Relaxed structures from a DFT study of a regular Zn-O bond near the interface of amorphous SiO2 on amorphous InGaZnO4 (model 2)

They can include metastable forms and reference structures, such as a clean host or a free molecule. Learned potentials proposed many of the starting structures, and made any amorphous part.

A reaction's end (Ga20H2In20O151Si35Zn20), relaxed in HSE06:
248
Lattice="11 0 0 0 11 0 0 0 26.7144" pbc="T T T"
In 10.959 9.05 0.029
O 6.936 1.469 0.127
In 8.371 5.744 0.075
O 3.506 9.04 0.134
Zn 8.992 1.168 0.195
Zn 10.701 3.522 0.611
O 7.194 3.971 0.593
O 6.741 6.909 0.75
Zn 5.851 0.149 0.901
O 6.778 9.478 0.876
O 9.718 10.559 0.952
Ga 2.517 10.522 1.083
Zn 2.644 7.559 1.213
O 9.734 7.848 1.286
O 9.487 2.406 1.744
Zn 2.336 2.561 1.712
O 3.958 6.251 1.679
O 4.205 0.04 1.765
O 1.422 9.179 1.786
O 0.989 4.068 2.014
O 1.613 0.855 2.133
O 9.075 5.34 2.066
In 8.476 9.24 2.229
Zn 10.701 6.576 2.323
Zn 10.543 0.747 2.403
In 7.891 3.436 2.6
In 5.718 6.652 2.57
O 1.488 6.839 2.918
O 3.502 3.34 2.962
In 2.839 5.259 3.17
O 6.587 2.025 3.373
O 7.451 7.653 3.426
Ga 4.538 10.279 3.442
O 8.913 10.814 3.504
O 6.751 5.082 3.624
Ga 1.628 8.601 3.61
O 3.523 8.768 3.691
O 6.332 10.199 3.743
In 0.071 3.624 3.808
Ga 8.48 6.004 3.789
Zn 4.788 2.4 4.015
Zn 1.894 0.833 4.244
O 0.138 1.649 4.204
Ga 7.345 0.661 4.385
O 9.145 4.066 4.365
O 4.422 6.265 4.388
O 10.055 6.734 4.388
O 3.837 0.625 4.49
O 0.906 10.018 4.589
Zn 10.071 0.112 5.114
O 1.529 4.66 5.062
Zn 6.856 8.688 5.084
Ga 5.714 5.147 5.298
Ga 3.703 7.716 5.434
O 1.782 7.795 5.511
O 8.594 1.338 5.611
O 4.546 3.668 5.576
O 5.01 9.009 5.954
Ga 2.752 3.643 6.128
In 0.24 6.363 6.063
O 6.612 6.714 6.087
O 8.275 9.578 6.072
O 6.138 0.964 6.232
O 2.332 1.834 6.26
In 8.988 3.232 6.358
O 7.03 4.213 6.37
Ga 1.079 9.502 6.431
In 4.289 0.06 6.507
O 10.981 10.99 6.89
O 9.522 5.314 7.045
O 3.94 6.678 7.011
Zn 7.828 0.376 7.246
Zn 6.133 2.69 7.236
O 10.835 3.016 7.341
Ga 7.712 5.787 7.271
O 2.674 9.89 7.252
Ga 0.867 1.507 7.388
O 10.841 8.334 7.373
Zn 5.543 7.731 7.469
Ga 9.021 8.83 7.533
O 2.798 4.133 7.887
O 8.03 2.253 8.109
O 1.016 6.092 8.113
O 8.145 7.402 8.275
Ga 2.929 5.974 8.351
Zn 10.856 4.552 8.518
O 4.393 0.598 8.587
O 8.353 10.113 8.749
Zn 3.312 2.517 8.865
O 5.398 3.07 8.975
O 7.155 5.259 9.017
O 5.386 8.716 9.042
O 1.627 1.478 9.065
Ga 0.614 7.821 9.151
In 3.519 9.682 9.158
O 2.517 7.704 9.49
Ga 8.586 2.662 9.789
O 4.137 5.744 9.806
Ga 8.635 6.211 9.772
Ga 5.637 4.652 9.888
O 0.474 9.577 9.963
Zn 9.806 10.576 9.988
O 9.457 4.373 10.067
O 10.219 7.145 10.114
O 9.96 1.504 10.183
In 7.009 9.012 10.234
In 5.323 1.354 10.357
Ga 0.697 1.953 10.547
O 3.718 2.598 10.826
O 1.055 3.712 11.02
O 7.356 2.132 11.101
Ga 3.664 7.013 11.143
O 7.771 7.158 11.123
O 3.43 10.464 11.063
O 6.076 10.647 11.266
O 8.675 9.758 11.483
Ga 2.794 3.817 11.744
O 5.958 4.734 11.707
In 1.508 10.017 11.7
Zn 10.459 4.562 11.825
O 5.203 7.843 11.908
O 0.921 1.014 12.111
In 9.545 7.968 12.176
O 2.573 8.136 12.215
O 3 5.598 12.291
In 7.59 0.358 12.49
O 10.57 6.257 12.607
Zn 6.898 3.364 12.675
In 6.616 6.42 12.752
In 4.33 9.596 12.77
Zn 1.316 6.853 12.851
O 0.222 9.009 13.198
O 2.791 3.26 13.486
O 6.241 1.804 13.552
O 8.106 4.62 13.577
O 10.452 3.463 13.729
O 8.138 7.508 13.8
O 2.436 10.311 13.787
O 9.044 0.573 13.855
In 1.093 1.997 13.879
O 5.676 10.422 14.091
H 0.445 4.748 14.232
In 3.373 5.044 14.401
O 1.152 5.401 14.436
O 5.24 6.18 14.393
Si 1.129 9.622 14.43
Si 9.168 3.988 14.635
Si 5.665 0.893 14.772
O 0.229 10.832 15.072
Si 9.583 10.846 15.162
O 4.193 1.34 15.276
Si 8.161 8.011 15.339
O 9.006 9.364 15.35
H 1.142 5.651 15.376
O 8.336 2.89 15.468
O 1.451 8.458 15.496
O 4.102 8.235 15.645
O 1.724 2.379 15.731
Si 5.325 7.167 15.706
O 9.844 4.907 15.827
O 6.609 8.11 15.761
O 6.648 1.003 16.069
Si 3.255 2.307 16.148
O 4.044 3.82 16.143
O 2.677 6.171 16.071
Si 2.681 7.75 16.286
O 9.237 0.663 16.508
Si 8.024 1.721 16.53
O 8.803 7.101 16.489
O 5.291 6.128 16.951
Si 9.388 5.763 17.138
Si 4.724 4.683 17.402
O 3.21 1.883 17.691
O 2.645 8.205 17.812
O 5.954 3.811 17.927
O 7.992 2.309 18.031
O 8.3 4.952 18
O 10.561 6.205 18.167
O 0.802 0.748 18.446
Si 7.43 3.72 18.569
O 3.668 4.82 18.591
Si 2.055 1.761 18.799
O 1.402 3.177 19.23
O 9.954 9.768 19.293
Si 2.648 8.05 19.406
Si 10.892 0.073 19.612
Si 10.89 6.567 19.727
O 1.186 7.517 19.821
O 2.925 1.143 20.013
O 3.712 7.005 19.986
O 3.108 9.46 20.005
Si 3.828 5.413 20.092
O 7.403 3.762 20.179
O 9.896 1.146 20.327
O 0.144 5.149 20.485
O 9.722 7.444 20.453
Si 1.271 3.987 20.627
Si 9.304 9.003 20.613
O 5.278 5.154 20.679
O 0.97 10.647 20.759
Si 2.57 10.766 20.763
O 7.7 9.076 20.928
O 2.673 4.723 20.977
Si 6.501 4.391 21.371
Si 9.369 0.616 21.773
O 0.983 2.88 21.769
O 9.799 10.006 21.843
O 7.752 0.561 21.864
O 5.607 9.958 22.25
Si 7.211 10.039 22.175
O 3.17 10.893 22.224
O 5.874 3.206 22.269
O 7.311 5.45 22.251
O 10.009 1.555 22.912
Si 4.471 10.703 23.122
Si 0.437 2.287 23.16
O 8.768 7.42 23.333
O 9.588 5.01 23.394
Si 8.228 5.894 23.505
O 5.097 1.09 23.643
Si 5.37 2.668 23.681
O 7.788 9.735 23.668
O 1.338 1.239 24.018
O 3.964 3.353 24.176
O 0.442 3.502 24.205
O 0.907 6.021 24.263
Si 8.832 8.682 24.346
O 3.958 9.897 24.403
Si 10.746 4.911 24.485
O 6.504 2.991 24.796
O 3.183 7.36 24.771
O 10.27 9.182 24.806
O 7.54 5.676 24.917
Si 2.029 6.386 25.366
Si 3.997 8.629 25.377
O 5.559 8.234 25.47
Si 1.184 1.288 25.64
Si 3.446 3.534 25.694
O 8.142 8.212 25.762
O 2.741 4.973 25.872
O 10.207 4.916 26.033
O 10.772 1.851 26.185
O 2.36 2.383 26.228
O 1.521 10.829 26.24
Si 6.341 2.948 26.405
Si 6.737 8.235 26.536
O 1.284 7.157 26.57
O 4.729 3.193 26.666

A reaction's end (Ga20H2In20O151Si35Zn20), relaxed in HSE06:
248
Lattice="11 0 0 0 11 0 0 0 26.7144" pbc="T T T"
In 10.954 9.036 0.01
O 6.945 1.498 0.13
In 8.382 5.786 0.088
O 3.49 9.05 0.096
Zn 8.991 1.162 0.198
Zn 10.69 3.526 0.608
O 7.183 4.007 0.62
O 6.716 6.934 0.727
Zn 5.854 0.181 0.903
O 6.775 9.502 0.865
O 9.716 10.543 0.946
Ga 2.508 10.514 1.064
Zn 2.651 7.56 1.197
O 9.715 7.819 1.254
Zn 2.332 2.54 1.703
O 3.95 6.241 1.664
O 4.202 0.024 1.751
O 9.488 2.401 1.752
O 1.418 9.164 1.769
O 0.991 4.05 2.009
O 1.609 0.836 2.128
O 9.078 5.333 2.074
In 8.463 9.222 2.214
Zn 10.688 6.567 2.323
Zn 10.538 0.726 2.399
In 7.884 3.421 2.604
In 5.716 6.623 2.553
O 3.503 3.322 2.947
O 1.477 6.822 2.902
In 2.826 5.238 3.145
O 6.579 1.996 3.36
O 7.447 7.629 3.415
Ga 4.532 10.252 3.421
O 8.899 10.785 3.496
O 6.748 5.062 3.622
Ga 1.616 8.578 3.595
O 3.511 8.743 3.675
O 6.323 10.169 3.74
In 0.058 3.592 3.791
Ga 8.477 5.984 3.797
Zn 4.78 2.372 4.001
Zn 1.886 0.802 4.244
O 0.127 1.618 4.197
Ga 7.33 0.637 4.388
O 9.142 4.045 4.368
O 4.42 6.235 4.367
O 10.046 6.72 4.401
O 3.835 0.594 4.479
O 0.898 9.986 4.581
Zn 10.058 0.068 5.1
O 1.516 4.627 5.051
Zn 6.853 8.657 5.078
Ga 5.705 5.12 5.294
Ga 3.688 7.681 5.408
O 1.765 7.758 5.502
O 8.595 1.308 5.603
O 4.537 3.636 5.565
O 5.001 8.962 5.938
Ga 2.739 3.602 6.102
In 0.227 6.314 6.076
O 6.61 6.682 6.097
O 8.275 9.533 6.075
O 6.142 0.918 6.212
O 2.308 1.795 6.231
In 8.993 3.202 6.36
O 7.024 4.18 6.357
Ga 1.067 9.448 6.424
In 4.299 10.997 6.483
O 10.96 10.933 6.875
O 3.923 6.628 6.971
O 9.525 5.268 7.06
Zn 7.838 0.334 7.242
Zn 6.134 2.649 7.215
O 2.665 9.848 7.235
Ga 7.713 5.747 7.273
Ga 0.848 1.451 7.36
O 10.828 2.968 7.362
O 10.841 8.285 7.4
Zn 5.512 7.684 7.462
Ga 9.017 8.783 7.539
O 2.785 4.067 7.868
O 8.021 2.212 8.09
O 1.023 6.04 8.121
Ga 2.933 5.91 8.315
O 8.166 7.349 8.3
O 4.388 0.556 8.556
Zn 10.907 4.476 8.579
Zn 3.301 2.422 8.801
O 8.333 10.057 8.753
O 1.614 1.372 9.031
O 5.4 3.018 8.956
O 7.165 5.196 9.011
O 5.369 8.69 9.021
In 3.493 9.657 9.147
Ga 0.61 7.754 9.178
O 2.519 7.67 9.492
O 4.185 5.739 9.721
Ga 8.58 2.621 9.767
Ga 8.655 6.128 9.775
Ga 5.634 4.603 9.864
O 0.448 9.493 10.017
Zn 9.782 10.489 10.003
O 9.919 1.42 10.146
O 9.445 4.314 10.092
O 10.257 7.023 10.17
In 6.991 8.915 10.236
In 5.31 1.31 10.334
Ga 0.657 1.859 10.49
O 3.68 2.523 10.76
O 0.986 3.66 10.851
O 3.393 10.444 11.049
O 7.341 2.084 11.07
Ga 3.643 6.983 11.076
O 7.789 7.072 11.126
O 6.05 10.584 11.242
O 8.663 9.665 11.499
Ga 2.703 3.754 11.59
O 5.916 4.673 11.698
In 1.49 9.963 11.745
Zn 10.503 4.54 11.861
O 5.213 7.793 11.855
O 0.855 0.957 12.077
O 2.991 5.518 12.117
In 9.55 7.864 12.21
O 2.617 8.114 12.227
In 7.57 0.318 12.419
Zn 6.921 3.323 12.644
O 10.625 6.197 12.737
In 6.591 6.361 12.727
In 4.317 9.554 12.721
Zn 1.345 6.92 13.03
O 2.632 3.201 13.34
O 0.237 8.899 13.298
O 6.184 1.766 13.465
O 10.352 3.395 13.647
O 8.044 4.623 13.584
In 0.941 1.972 13.845
O 8.044 7.498 13.788
O 2.377 10.296 13.814
O 8.911 0.552 13.861
In 3.441 4.906 14.137
O 5.54 10.412 14.119
O 5.138 6.136 14.366
Si 1.073 9.661 14.502
Si 9.163 4.008 14.606
Si 5.592 0.914 14.717
H 0.897 5.26 14.69
O 1.671 5.84 14.685
O 0.106 10.891 14.993
O 4.141 1.464 15.19
Si 9.466 10.819 15.153
Si 8.001 8 15.324
O 8.891 9.332 15.362
O 8.361 2.921 15.5
O 1.628 2.405 15.67
Si 5.159 7.125 15.687
O 3.814 8.015 15.659
O 6.415 8.111 15.68
O 9.861 4.978 15.754
O 1.329 8.706 15.771
O 6.58 1.054 16.006
Si 3.152 2.353 16.082
O 3.86 3.921 16.105
H 1.736 6.029 16.383
O 9.141 0.625 16.504
Si 7.967 1.726 16.507
O 8.561 7.041 16.476
Si 2.503 8.019 16.636
O 5.121 6.125 16.947
Si 9.329 5.774 17.087
O 2.138 6.523 17.114
Si 4.675 4.639 17.379
O 3.174 1.911 17.613
O 5.98 3.791 17.7
O 7.926 2.25 18.034
O 8.335 4.869 17.968
O 2.806 8.792 18.014
O 10.448 6.317 18.119
O 0.793 0.77 18.441
Si 7.385 3.69 18.504
O 3.767 4.652 18.682
Si 2.085 1.735 18.777
O 1.461 3.144 19.27
O 10.008 9.807 19.324
Si 2.668 8.16 19.509
Si 10.9 0.142 19.64
Si 10.879 6.618 19.662
O 1.192 7.552 19.721
O 3.727 7.001 19.804
O 3.027 1.021 19.875
O 7.239 3.782 20.102
Si 3.817 5.432 20.1
O 9.864 1.195 20.323
O 0.123 5.17 20.374
O 9.753 7.491 20.466
O 3.061 9.354 20.501
Si 1.254 4.027 20.611
Si 9.325 9.045 20.628
O 5.212 5.235 20.834
O 0.983 10.83 20.827
O 7.714 9.12 20.921
Si 2.589 10.841 20.875
O 2.616 4.824 20.979
Si 6.453 4.392 21.383
Si 9.355 0.663 21.776
O 0.958 2.95 21.782
O 7.74 0.598 21.869
O 9.806 10.058 21.855
O 7.346 5.394 22.248
O 5.594 10.018 22.236
Si 7.201 10.075 22.166
O 3.241 0.236 22.272
O 5.872 3.172 22.276
O 9.985 1.613 22.91
Si 4.494 10.777 23.15
Si 0.422 2.324 23.165
O 8.741 7.427 23.31
O 9.611 5.028 23.397
Si 8.237 5.89 23.501
Si 5.407 2.667 23.716
O 7.78 9.748 23.653
O 5.213 1.071 23.792
O 1.303 1.247 24.01
O 3.974 3.322 24.178
O 0.447 3.513 24.238
O 0.92 6.028 24.256
Si 8.818 8.687 24.327
O 3.886 9.872 24.319
Si 10.756 4.928 24.499
O 6.529 3.068 24.816
O 3.209 7.336 24.763
O 10.263 9.169 24.787
O 7.562 5.692 24.922
Si 3.985 8.641 25.338
Si 2.045 6.378 25.358
O 5.559 8.302 25.437
Si 1.168 1.289 25.632
Si 3.447 3.519 25.692
O 8.131 8.233 25.749
O 2.743 4.959 25.863
O 10.212 4.939 26.045
O 10.762 1.852 26.192
O 2.359 2.369 26.223
O 1.502 10.826 26.227
Si 6.349 2.981 26.42
Si 6.723 8.266 26.518
O 1.296 7.156 26.555
O 4.728 3.189 26.671

A reaction's end (Ga20H2In20O151Si35Zn20), relaxed in r2SCAN:
248
Lattice="11 0 0 0 11 0 0 0 26.7144" pbc="T T T"
In 10.956 9.035 0.02
In 8.428 5.843 0.118
Zn 9.003 1.171 0.226
O 6.972 1.512 0.152
O 3.495 9.025 0.158
Zn 10.714 3.522 0.606
O 7.213 4.025 0.6
O 6.72 6.95 0.754
O 6.757 9.526 0.874
Zn 5.87 0.227 0.957
O 9.712 10.54 0.963
Ga 2.513 10.503 1.086
Zn 2.625 7.54 1.226
O 9.686 7.786 1.236
Zn 2.348 2.525 1.707
O 3.932 6.217 1.655
O 4.2 0.057 1.762
O 9.527 2.413 1.788
O 1.394 9.166 1.791
O 1.02 4.057 1.999
O 1.598 0.833 2.14
O 9.095 5.329 2.105
In 8.448 9.227 2.229
Zn 10.682 6.583 2.347
Zn 10.545 0.711 2.425
In 7.879 3.436 2.593
In 5.692 6.644 2.564
O 3.52 3.306 2.947
O 1.467 6.826 2.921
In 2.811 5.22 3.156
O 6.579 1.987 3.337
O 7.444 7.64 3.43
Ga 4.538 10.258 3.425
O 8.918 10.803 3.509
O 6.733 5.064 3.622
Ga 1.613 8.587 3.614
O 3.518 8.745 3.668
O 6.337 10.178 3.726
In 0.033 3.596 3.763
Ga 8.467 5.992 3.824
Zn 4.796 2.375 4.008
Zn 1.895 0.827 4.247
O 0.137 1.629 4.231
Ga 7.337 0.648 4.394
O 9.128 4.071 4.392
O 4.405 6.241 4.382
O 10.036 6.764 4.407
O 3.834 0.609 4.469
O 0.895 10.01 4.591
Zn 10.062 0.086 5.124
O 1.517 4.63 5.05
Zn 6.851 8.671 5.083
Ga 5.697 5.127 5.298
Ga 3.699 7.697 5.428
O 1.78 7.775 5.51
O 8.599 1.328 5.613
O 4.54 3.63 5.577
O 5.005 8.995 5.943
Ga 2.737 3.611 6.117
In 0.234 6.33 6.068
O 6.618 6.708 6.072
O 8.269 9.569 6.065
O 6.141 0.95 6.202
O 2.342 1.79 6.265
In 8.999 3.221 6.378
O 7.017 4.2 6.369
Ga 1.062 9.477 6.43
In 4.272 0.056 6.491
O 10.957 10.963 6.907
O 3.958 6.647 7.002
O 9.522 5.297 7.078
Zn 7.823 0.365 7.249
Zn 6.117 2.671 7.22
O 2.659 9.871 7.24
Ga 7.703 5.774 7.271
Ga 0.868 1.471 7.395
O 10.856 2.998 7.366
O 10.83 8.304 7.371
Zn 5.554 7.722 7.461
Ga 9.012 8.818 7.533
O 2.787 4.104 7.879
O 8.018 2.237 8.106
O 1.028 6.074 8.122
Ga 2.94 5.947 8.342
O 8.125 7.395 8.286
O 4.401 0.584 8.57
Zn 10.897 4.523 8.556
O 8.345 10.108 8.747
Zn 3.321 2.491 8.845
O 5.391 3.046 8.961
O 7.166 5.222 9.019
O 5.377 8.698 9.032
O 1.648 1.427 9.067
Ga 0.624 7.804 9.145
In 3.506 9.677 9.148
O 2.531 7.693 9.49
Ga 8.582 2.651 9.784
O 4.144 5.722 9.796
Ga 8.651 6.181 9.767
Ga 5.64 4.623 9.883
O 0.484 9.568 9.947
Zn 9.813 10.565 9.969
O 9.466 4.355 10.077
O 10.232 7.126 10.11
O 9.964 1.492 10.161
In 7 8.969 10.246
In 5.308 1.324 10.369
Ga 0.703 1.955 10.526
O 3.7 2.582 10.812
O 1.06 3.731 10.963
O 7.352 2.118 11.097
Ga 3.689 7.016 11.123
O 7.796 7.121 11.128
O 3.451 10.497 11.053
O 6.074 10.617 11.29
O 8.69 9.751 11.474
Ga 2.797 3.828 11.719
O 5.934 4.713 11.708
In 1.522 10.031 11.689
Zn 10.472 4.556 11.822
O 5.245 7.84 11.876
O 0.912 1.022 12.097
In 9.57 7.962 12.168
O 2.61 8.151 12.214
O 3.001 5.611 12.272
In 7.61 0.351 12.488
O 10.597 6.247 12.615
Zn 6.897 3.354 12.662
In 6.646 6.392 12.759
Zn 1.34 6.862 12.827
In 4.362 9.6 12.762
O 0.24 9.016 13.195
O 6.241 1.807 13.545
O 2.787 3.261 13.461
O 8.098 4.647 13.545
O 10.447 3.482 13.712
O 9.086 0.63 13.831
O 8.167 7.515 13.8
O 2.454 10.334 13.782
In 1.092 1.988 13.879
O 5.702 10.419 14.112
H 0.459 4.755 14.214
In 3.375 5.051 14.391
O 1.168 5.408 14.435
O 5.244 6.198 14.384
Si 1.149 9.637 14.427
Si 9.163 4.021 14.616
Si 5.672 0.9 14.776
O 0.251 10.86 15.061
Si 9.602 10.889 15.144
O 4.192 1.345 15.271
Si 8.177 8.044 15.332
O 9 9.415 15.325
H 1.137 5.651 15.38
O 8.317 2.932 15.451
O 1.457 8.477 15.504
O 4.107 8.254 15.648
O 1.725 2.42 15.728
Si 5.335 7.188 15.7
O 6.621 8.131 15.75
O 9.835 4.947 15.807
O 6.657 1.028 16.074
Si 3.26 2.325 16.141
O 4.064 3.832 16.133
O 2.689 6.18 16.083
Si 2.687 7.761 16.295
O 9.261 0.715 16.489
Si 8.033 1.76 16.523
O 8.831 7.157 16.499
O 5.309 6.146 16.948
Si 9.394 5.798 17.132
Si 4.731 4.701 17.398
O 3.211 1.901 17.685
O 2.648 8.218 17.824
O 5.956 3.827 17.941
O 8.015 2.346 18.027
O 8.296 4.993 17.994
O 10.577 6.216 18.166
O 0.797 0.754 18.44
Si 7.44 3.751 18.574
O 3.662 4.836 18.58
Si 2.05 1.774 18.79
O 1.388 3.189 19.221
O 9.953 9.772 19.299
Si 2.648 8.062 19.422
Si 10.886 0.086 19.614
Si 10.888 6.575 19.734
O 1.184 7.529 19.841
O 2.923 1.161 20.006
O 3.716 7.013 19.996
O 3.105 9.473 20.032
Si 3.825 5.417 20.09
O 7.422 3.785 20.188
O 9.884 1.158 20.328
O 0.133 5.154 20.495
O 9.71 7.446 20.456
Si 1.263 3.99 20.627
Si 9.295 9.008 20.622
O 5.276 5.145 20.676
O 0.965 10.673 20.771
Si 2.567 10.792 20.773
O 7.687 9.082 20.936
O 2.669 4.725 20.974
Si 6.498 4.389 21.383
Si 9.356 0.626 21.777
O 0.981 2.873 21.767
O 7.734 0.573 21.862
O 9.791 10.014 21.852
Si 7.19 10.051 22.18
O 3.17 10.952 22.233
O 5.869 3.188 22.267
O 7.286 5.445 22.291
O 5.584 9.961 22.266
O 9.998 1.564 22.92
Si 4.455 10.717 23.147
Si 0.435 2.284 23.164
O 8.755 7.43 23.336
O 9.583 5.011 23.401
Si 8.223 5.9 23.531
O 5.113 1.085 23.691
Si 5.379 2.669 23.695
O 7.775 9.754 23.673
O 1.332 1.227 24.022
O 3.966 3.352 24.187
O 0.449 3.5 24.211
O 0.906 6.024 24.261
Si 8.822 8.7 24.345
O 3.9 9.903 24.409
Si 10.747 4.909 24.49
O 6.519 3.02 24.8
O 3.182 7.349 24.792
O 10.27 9.195 24.792
O 7.563 5.699 24.962
Si 2.021 6.376 25.378
Si 3.98 8.636 25.387
O 5.552 8.273 25.452
Si 1.181 1.271 25.646
Si 3.448 3.526 25.71
O 8.131 8.25 25.77
O 2.719 4.956 25.889
O 10.222 4.917 26.045
O 10.77 1.842 26.198
O 2.371 2.356 26.238
O 1.51 10.805 26.243
Si 6.367 2.992 26.413
Si 6.716 8.277 26.537
O 1.265 7.149 26.579
O 4.744 3.204 26.679

A reaction's end (Ga20H2In20O151Si35Zn20), relaxed in r2SCAN:
248
Lattice="11 0 0 0 11 0 0 0 26.7144" pbc="T T T"
In 10.952 9.025 0.007
In 8.428 5.872 0.126
O 3.483 9.039 0.123
Zn 9 1.167 0.23
O 6.979 1.536 0.153
Zn 10.701 3.529 0.603
O 7.197 4.054 0.625
O 6.698 6.973 0.733
O 6.756 9.549 0.867
Zn 5.875 0.256 0.967
O 9.709 10.529 0.959
Ga 2.506 10.499 1.071
Zn 2.634 7.543 1.213
O 9.675 7.769 1.22
O 3.927 6.209 1.641
Zn 2.343 2.509 1.7
O 4.197 0.043 1.751
O 9.527 2.41 1.797
O 1.393 9.154 1.776
O 1.019 4.042 1.994
O 1.594 0.819 2.135
O 9.093 5.322 2.11
In 8.436 9.213 2.221
Zn 10.67 6.572 2.35
Zn 10.539 0.694 2.423
In 5.693 6.616 2.549
In 7.872 3.423 2.6
O 3.522 3.292 2.933
O 1.459 6.81 2.904
In 2.8 5.204 3.135
O 6.57 1.959 3.321
O 7.441 7.618 3.422
Ga 4.534 10.233 3.407
O 8.904 10.783 3.505
O 6.732 5.047 3.624
Ga 1.599 8.565 3.6
In 0.02 3.566 3.748
O 3.504 8.724 3.656
O 6.33 10.151 3.725
Ga 8.465 5.974 3.833
Zn 4.787 2.352 3.996
Zn 1.889 0.795 4.244
O 0.13 1.601 4.228
Ga 7.324 0.63 4.399
O 9.126 4.051 4.397
O 4.404 6.215 4.36
O 10.031 6.746 4.421
O 3.831 0.582 4.458
O 0.886 9.979 4.584
O 1.504 4.599 5.042
Zn 10.05 0.05 5.113
Zn 6.847 8.643 5.079
Ga 5.688 5.105 5.298
Ga 3.682 7.666 5.401
O 1.761 7.737 5.503
O 8.601 1.309 5.608
O 4.531 3.602 5.567
O 4.995 8.953 5.928
Ga 2.724 3.572 6.093
In 0.215 6.277 6.09
O 6.616 6.685 6.084
O 8.27 9.529 6.069
O 6.145 0.909 6.184
O 2.324 1.752 6.243
In 9.011 3.202 6.391
O 7.009 4.174 6.36
Ga 1.05 9.423 6.423
In 4.281 10.998 6.467
O 10.935 10.906 6.893
O 3.944 6.596 6.956
O 9.52 5.258 7.096
Zn 7.836 0.329 7.244
Zn 6.121 2.635 7.2
O 2.65 9.833 7.221
Ga 7.705 5.741 7.275
Ga 0.849 1.415 7.366
O 10.854 2.953 7.404
O 10.83 8.255 7.4
Zn 5.519 7.681 7.454
Ga 9.008 8.776 7.538
O 2.77 4.041 7.866
O 8.01 2.199 8.088
O 1.038 6.02 8.136
Ga 2.947 5.888 8.302
O 8.147 7.349 8.319
O 4.397 0.545 8.54
Zn 0.012 4.417 8.67
Zn 3.313 2.393 8.775
O 8.326 10.058 8.752
O 5.393 2.996 8.945
O 1.637 1.313 9.031
O 7.178 5.162 9.013
O 5.357 8.675 9.015
In 3.478 9.659 9.137
Ga 0.621 7.737 9.172
O 2.536 7.665 9.481
O 4.201 5.723 9.704
Ga 8.577 2.611 9.764
Ga 8.679 6.096 9.765
Ga 5.641 4.575 9.86
O 0.462 9.485 10
Zn 9.79 10.474 9.985
O 9.921 1.405 10.131
O 9.448 4.294 10.115
O 10.28 6.997 10.173
In 6.991 8.871 10.239
In 5.293 1.282 10.348
Ga 0.663 1.848 10.465
O 3.656 2.51 10.742
O 0.98 3.682 10.754
Ga 3.675 6.991 11.046
O 3.417 10.484 11.04
O 7.337 2.071 11.065
O 7.82 7.033 11.127
O 6.053 10.553 11.262
Ga 2.692 3.773 11.543
O 8.682 9.651 11.49
O 5.888 4.647 11.702
In 1.508 9.973 11.735
O 5.256 7.788 11.825
Zn 10.504 4.532 11.855
O 0.852 0.964 12.061
O 2.977 5.536 12.084
In 9.58 7.85 12.204
O 2.657 8.129 12.212
In 7.596 0.308 12.411
Zn 6.929 3.312 12.63
In 6.621 6.334 12.727
In 4.355 9.561 12.708
O 10.661 6.177 12.752
Zn 1.387 6.911 12.988
O 2.598 3.211 13.294
O 0.256 8.9 13.286
O 6.185 1.767 13.456
O 8.046 4.643 13.549
O 10.354 3.413 13.636
O 8.963 0.618 13.829
In 0.929 1.961 13.843
O 8.071 7.498 13.785
O 2.397 10.306 13.812
In 3.457 4.893 14.106
O 5.566 10.408 14.139
O 5.149 6.135 14.349
Si 1.091 9.661 14.496
Si 9.163 4.038 14.59
H 0.919 5.279 14.649
Si 5.6 0.92 14.718
O 1.698 5.858 14.67
O 0.129 10.903 14.983
Si 9.482 10.861 15.128
O 4.139 1.466 15.179
Si 8.008 8.03 15.311
O 8.866 9.388 15.323
O 8.34 2.961 15.481
O 3.809 8.006 15.649
O 1.627 2.437 15.662
O 9.85 5.014 15.741
Si 5.163 7.125 15.672
O 6.418 8.116 15.662
O 1.325 8.704 15.77
O 6.589 1.077 16.009
Si 3.154 2.361 16.076
O 3.873 3.924 16.092
H 1.736 6.001 16.404
O 9.167 0.674 16.479
Si 7.977 1.762 16.499
O 8.594 7.106 16.483
Si 2.5 8.008 16.633
O 5.138 6.126 16.94
Si 9.327 5.809 17.082
O 2.137 6.513 17.126
Si 4.674 4.644 17.377
O 3.169 1.917 17.608
O 5.967 3.785 17.733
O 8.304 4.916 17.949
O 7.955 2.285 18.028
O 2.806 8.787 18.01
O 10.453 6.321 18.127
O 0.786 0.771 18.439
Si 7.391 3.715 18.511
O 3.74 4.664 18.665
Si 2.076 1.745 18.772
O 1.446 3.155 19.261
O 10 9.808 19.335
Si 2.668 8.17 19.513
Si 10.893 0.147 19.645
Si 10.876 6.624 19.674
O 1.188 7.566 19.735
O 3.724 7.006 19.813
O 3.02 1.04 19.878
O 7.275 3.796 20.117
Si 3.813 5.432 20.092
O 9.855 1.203 20.329
O 0.119 5.176 20.391
O 9.742 7.49 20.479
O 3.064 9.372 20.499
Si 1.25 4.027 20.614
Si 9.314 9.047 20.644
O 5.22 5.222 20.803
O 0.978 10.839 20.835
O 7.7 9.123 20.937
Si 2.586 10.858 20.881
O 2.619 4.819 20.981
Si 6.455 4.391 21.39
Si 9.342 0.672 21.786
O 0.96 2.939 21.782
O 7.724 0.609 21.873
O 9.798 10.065 21.87
Si 7.181 10.085 22.178
O 3.237 0.262 22.278
O 5.863 3.166 22.274
O 7.321 5.397 22.282
O 5.572 10.019 22.256
O 9.974 1.622 22.922
Si 0.421 2.321 23.17
Si 4.476 10.787 23.172
O 8.73 7.439 23.317
O 9.606 5.031 23.403
Si 8.231 5.898 23.525
Si 5.407 2.672 23.726
O 7.767 9.767 23.666
O 5.213 1.073 23.819
O 1.297 1.236 24.016
O 3.971 3.327 24.189
O 0.455 3.514 24.243
O 0.919 6.034 24.255
Si 8.809 8.705 24.332
O 3.84 9.887 24.335
Si 10.757 4.929 24.503
O 6.537 3.088 24.816
O 3.207 7.333 24.784
O 10.264 9.183 24.778
O 7.578 5.711 24.961
Si 2.038 6.373 25.371
O 5.554 8.338 25.425
Si 3.97 8.652 25.353
Si 1.164 1.274 25.641
Si 3.447 3.514 25.708
O 8.123 8.266 25.762
O 2.723 4.948 25.881
O 10.224 4.941 26.056
O 10.758 1.846 26.205
O 2.365 2.347 26.234
O 1.492 10.806 26.232
Si 6.369 3.019 26.426
Si 6.705 8.307 26.523
O 1.278 7.152 26.566
O 4.74 3.199 26.682
